Relaxed crystal structures

Cs2CoF5 (I4mm), relaxed in r2SCAN:
{"group": "I4mm", "cell": {"a": 6.629, "c": 8.122}, "sites": [["Co", "2a", 0, 0, 0], ["F", "2a", 0, 0, 0.2182], ["F", "8c", 0.1955, 0.1955, 0.9424], ["Cs", "4b", 0, 0.5, 0.2101]]}

CsLiCoF4 (F-43m), relaxed in r2SCAN:
{"group": "F-43m", "cell": {"a": 8.496}, "sites": [["Co", "4a", 0, 0, 0], ["Li", "4c", 0.25, 0.25, 0.25], ["Cs", "4b", 0.5, 0.5, 0.5], ["F", "16e", 0.1288, 0.1288, 0.1288]]}

Cs2CoBrF3 (P-3m1), relaxed in r2SCAN:
{"group": "P-3m1", "cell": {"a": 6.799, "c": 9.444}, "sites": [["Cs", "1a", 0, 0, 0], ["Cs", "1b", 0, 0, 0.5], ["Cs", "2d", "1/3", "2/3", 0.8849], ["Co", "2d", "1/3", "2/3", 0.2732], ["Br", "2d", "1/3", "2/3", 0.5242], ["F", "6i", 0.1893, 0.8107, 0.1807]]}

CoHfF6 (Fm-3m), relaxed in r2SCAN:
{"group": "Fm-3m", "cell": {"a": 8.046}, "sites": [["Co", "4a", 0, 0, 0], ["Hf", "4b", 0.5, 0.5, 0.5], ["F", "24e", 0.2509, 0, 0]]}

CoZrF6 (R-3), relaxed in r2SCAN:
{"group": "R-3", "cell": {"a": 5.466, "c": 13.885}, "sites": [["Co", "3a", 0, 0, 0], ["Zr", "3b", 0, 0, 0.5], ["F", "18f", 0.2593, 0.3353, 0.0829]]}

SrCoF6 (R-3), relaxed in r2SCAN:
{"group": "R-3", "cell": {"a": 5.164, "c": 14.224}, "sites": [["Co", "3a", 0, 0, 0], ["Sr", "3b", 0, 0, 0.5], ["F", "18f", 0.3046, 0.2517, 0.0722]]}

Cs2CoF5 (Fmm2), relaxed in r2SCAN:
{"group": "Fmm2", "cell": {"a": 10.174, "b": 8.708, "c": 8.6}, "sites": [["Co", "4a", 0, 0, 0], ["F", "4a", 0, 0, 0.2081], ["F", "8d", 0.1904, 0, 0.9938], ["F", "8c", 0, 0.1773, 0.8835], ["Cs", "8b", 0.25, 0.25, 0.2359]]}

Cs2CoF4 (I4/mmm), relaxed in r2SCAN:
{"group": "I4/mmm", "cell": {"a": 6.648, "c": 7.832}, "sites": [["Cs", "4d", 0, 0.5, 0.25], ["Co", "2a", 0, 0, 0], ["F", "8h", 0.203, 0.203, 0]]}
